Relaxed structures: F-43m ZnS(110) on P31c Si3N4(10-10)

2 cells of ZnS(110) on 1 of Si3N4(10-10), with [001] along [0001]; the film is strained by +4.5% and +2.0% in the plane and −2.3% along its normal. The learned potential PET-MAD placed the film on the substrate, for up to three pairs of terminations. DFT then relaxed up to 6 Å on each side of the interface, with the rest of the substrate held and the rest of the film rigid, and the same atoms of each slab alone.

The interface (48 N, 20 S, 36 Si and 20 Zn atoms), relaxed in r2SCAN+rVV10:
124
Lattice="5.6136 0 0 0 7.7442 0 0 0 50.4" pbc="T T F"
Si 5.57 0.753 6.526
N 1.598 1.053 6.668
N 2.188 3.832 6.803
N 4.275 1.631 6.998
N 0.08 6.882 7.017
Si 2.639 2.337 7.15
N 2.951 6.314 7.374
Si 1.681 7.311 7.628
Si 2.659 4.718 8.118
Si 4.455 6.425 8.137
Si 4.406 1.581 8.816
N 4.346 4.861 8.813
N 2.893 2.305 8.967
N 0.167 2.429 9.305
N 1.585 7.73 9.298
N 4.462 7.704 9.311
N 1.467 4.974 9.431
Si 5.582 4.106 9.743
Si 1.6 1.611 9.829
Si 1.617 6.413 10.381
Si 4.442 7.4 10.984
N 0.223 6.506 11.403
N 3.018 6.502 11.38
N 5.298 3.872 11.475
N 1.53 1.687 11.55
N 4.337 1.158 11.855
Si 5.612 2.301 12.126
Si 5.612 5.221 12.51
Si 2.806 1.349 12.675
Si 2.806 6.173 13.059
N 1.53 5.03 13.33
N 4.337 5.559 13.635
N 2.491 0 13.71
N 3.025 2.628 13.833
N 0.218 2.664 13.812
Si 1.64 3.558 14.246
Si 4.447 2.557 14.825
Si 2.806 0.222 15.396
Si 4.447 5.501 15.368
N 4.337 1.028 15.641
N 1.644 3.872 15.946
N 4.45 3.872 15.946
N 3.025 6.324 15.925
N 0.218 6.324 15.967
N 1.53 1.028 16.251
Si 5.612 0.222 16.495
Si 1.64 5.501 16.524
Si 1.64 2.557 17.067
Si 4.447 3.558 17.645
N 0.218 2.628 18.059
N 3.025 2.664 18.08
N 5.298 0 18.181
N 1.53 5.559 18.257
N 4.337 5.03 18.562
Si 5.612 6.173 18.833
Si 5.612 1.349 19.216
Si 2.806 5.221 19.382
Si 2.806 2.301 19.766
N 1.53 1.158 20.037
N 4.36 1.72 20.359
N 2.504 3.88 20.435
N 0.211 6.508 20.511
N 3.031 6.505 20.507
Si 1.633 7.406 20.921
Si 4.431 6.426 21.523
Si 4.414 1.634 22.095
Si 2.785 4.105 22.143
N 4.286 4.961 22.46
N 2.972 2.444 22.598
N 1.627 7.719 22.587
N 4.429 7.741 22.617
N 0.076 2.396 22.987
N 1.546 4.89 23.042
Si 1.619 1.589 23.151
Si 5.524 4.58 23.662
Si 1.651 6.448 23.776
Si 4.447 7.313 24.3
N 0.126 6.252 24.583
Si 5.479 2.217 24.826
N 1.48 1.535 24.874
N 2.898 6.825 24.858
N 5.188 3.812 25.156
N 4.354 1.023 25.273
Si 2.693 0.634 25.667
Zn 0.235 5.145 26.488
S 2.259 4.128 27.056
S 2.003 0.272 27.596
Zn 1.17 2.393 27.861
S 5.046 5.967 28.766
Zn 3.516 4.231 28.97
Zn 3.787 0.15 29.075
S 4.905 2.219 29.094
Zn 0.779 5.98 30.755
S 2.192 0.163 30.872
Zn 0.836 2.114 30.901
S 2.162 4.071 30.871
Zn 3.625 0.179 32.702
S 4.992 2.115 32.701
Zn 3.625 4.051 32.702
S 4.992 5.987 32.701
S 2.186 0.179 34.556
Zn 0.819 2.115 34.556
S 2.186 4.051 34.556
Zn 0.819 5.987 34.556
Zn 3.625 0.179 36.41
S 4.992 2.115 36.41
Zn 3.625 4.051 36.41
S 4.992 5.987 36.41
S 2.186 0.179 38.264
Zn 0.819 2.115 38.265
S 2.186 4.051 38.264
Zn 0.819 5.987 38.265
Zn 3.635 0.186 40.092
S 5.008 2.122 40.13
Zn 3.635 4.058 40.092
S 5.008 5.994 40.13
S 2.188 0.191 41.969
Zn 0.825 2.127 42.044
S 2.188 4.063 41.969
Zn 0.825 5.999 42.044
Zn 4.011 0.195 43.36
Zn 4.011 4.067 43.36
S 5.052 2.13 43.899
S 5.052 6.003 43.899

The strained slab of F-43m ZnS(110) alone (20 S and 20 Zn atoms), relaxed in r2SCAN+rVV10:
40
Lattice="5.6136 0 0 0 7.7442 0 0 0 30.24" pbc="T T F"
S 2.253 0.19 6.704
S 2.253 4.063 6.704
Zn 1.213 2.127 7.243
Zn 1.212 5.999 7.242
Zn 3.639 0.187 8.558
S 5.002 2.122 8.635
Zn 3.639 4.059 8.558
S 5.002 5.995 8.635
S 2.209 0.181 10.474
Zn 0.837 2.117 10.509
S 2.209 4.054 10.474
Zn 0.837 5.99 10.509
Zn 3.632 0.174 12.339
S 4.999 2.111 12.338
Zn 3.632 4.046 12.339
S 4.999 5.983 12.338
S 2.192 0.174 14.192
Zn 0.825 2.11 14.193
S 2.192 4.046 14.192
Zn 0.825 5.982 14.193
Zn 3.632 0.174 16.047
S 4.999 2.111 16.047
Zn 3.632 4.046 16.047
S 4.999 5.983 16.047
S 2.192 0.174 17.901
Zn 0.825 2.11 17.902
S 2.192 4.046 17.901
Zn 0.825 5.982 17.902
Zn 3.642 0.181 19.728
Zn 3.642 4.053 19.728
S 5.015 2.117 19.767
S 5.015 5.989 19.767
S 2.195 0.186 21.605
S 2.195 4.058 21.605
Zn 0.831 2.123 21.681
Zn 0.831 5.995 21.681
Zn 4.017 0.191 22.997
Zn 4.017 4.063 22.997
S 5.059 2.126 23.536
S 5.059 5.998 23.536

The interface (48 N, 20 S, 36 Si and 20 Zn atoms), relaxed in r2SCAN+rVV10:
124
Lattice="5.6136 0 0 0 7.7442 0 0 0 51.2" pbc="T T F"
N 0.843 6.242 6.541
N 1.518 1.291 6.724
N 2.784 3.973 7.122
Si 0.678 0.008 7.232
Si 1.839 5.329 7.424
Si 1.753 2.566 7.733
Si 4.159 3.574 8.391
N 0.137 2.799 8.629
N 5.445 0 8.775
N 3.015 2.407 8.931
N 1.544 5.553 9.098
N 4.273 5.07 9.296
Si 5.596 6.179 9.552
Si 5.58 1.431 9.819
Si 2.796 5.232 10.215
Si 2.785 2.238 10.581
N 1.443 1.181 10.793
N 4.348 1.651 11.081
N 2.494 3.848 11.185
N 0.181 6.541 11.239
N 2.994 6.516 11.334
Si 1.587 7.454 11.696
Si 4.447 6.429 12.281
Si 4.447 1.629 12.824
Si 2.806 4.094 12.853
N 4.337 4.9 13.097
N 1.644 0 13.403
N 4.45 0 13.403
N 0.218 2.452 13.423
N 3.025 2.452 13.382
N 1.53 4.9 13.708
Si 1.64 1.629 13.981
Si 5.612 4.094 13.952
Si 1.64 6.429 14.524
Si 4.447 7.431 15.102
N 0.218 6.5 15.515
N 3.025 6.536 15.536
N 5.298 3.872 15.638
N 1.53 1.687 15.713
N 4.337 1.158 16.018
Si 5.612 2.301 16.289
Si 5.612 5.221 16.673
Si 2.806 1.349 16.839
Si 2.806 6.173 17.223
N 1.53 5.03 17.493
N 4.337 5.559 17.798
N 2.491 0 17.874
N 3.025 2.628 17.996
N 0.218 2.664 17.975
Si 1.64 3.558 18.41
Si 4.447 2.557 18.988
Si 4.447 5.501 19.531
Si 2.806 0.222 19.56
N 4.337 1.028 19.804
N 1.644 3.872 20.109
N 4.45 3.872 20.109
N 0.218 6.324 20.13
N 3.025 6.324 20.088
N 1.53 1.028 20.414
Si 5.612 0.222 20.659
Si 1.64 5.501 20.687
Si 1.615 2.565 21.219
Si 4.423 3.576 21.819
N 0.19 2.619 22.202
N 2.965 2.723 22.263
N 5.339 7.727 22.333
N 1.527 5.499 22.436
N 4.33 5.035 22.751
Si 0.016 6.161 23.009
Si 5.61 1.337 23.346
Si 2.802 5.234 23.602
Si 2.745 2.362 23.938
N 1.463 1.242 24.311
N 4.279 1.679 24.368
N 2.987 6.607 24.62
N 2.605 3.892 24.745
N 0.208 6.58 24.672
Si 1.607 7.449 25.195
Si 4.388 6.544 25.65
Si 4.403 1.501 26.026
Si 3.257 4.046 26.387
N 4.353 5.233 26.629
N 4.43 0.072 26.735
N 4.045 2.709 26.997
S 1.523 7.637 27.406
S 1.693 4.027 28
Zn 0.125 5.729 27.976
Zn 5.535 2.672 28.312
Zn 3.584 7.718 28.62
S 4.394 5.846 29.834
S 4.299 1.856 29.961
Zn 3.046 3.9 29.997
S 1.626 7.741 31.567
S 1.47 3.88 31.672
Zn 0.222 5.948 31.744
Zn 0.252 1.799 31.782
Zn 2.943 0.003 33.515
S 4.31 1.939 33.514
Zn 2.943 3.875 33.515
S 4.31 5.811 33.514
S 1.503 0.003 35.369
Zn 0.136 1.939 35.369
S 1.503 3.875 35.369
Zn 0.136 5.811 35.369
Zn 2.943 0.003 37.224
S 4.31 1.939 37.223
Zn 2.943 3.875 37.224
S 4.31 5.811 37.223
S 1.503 0.003 39.077
Zn 0.136 1.939 39.078
S 1.503 3.875 39.077
Zn 0.136 5.811 39.078
Zn 2.953 0.009 40.905
S 4.326 1.946 40.944
Zn 2.953 3.881 40.905
S 4.326 5.817 40.944
S 1.505 0.014 42.782
S 1.505 3.886 42.782
Zn 0.142 1.951 42.857
Zn 0.142 5.823 42.857
Zn 3.328 0.019 44.173
Zn 3.328 3.891 44.173
S 4.37 1.954 44.712
S 4.37 5.826 44.712
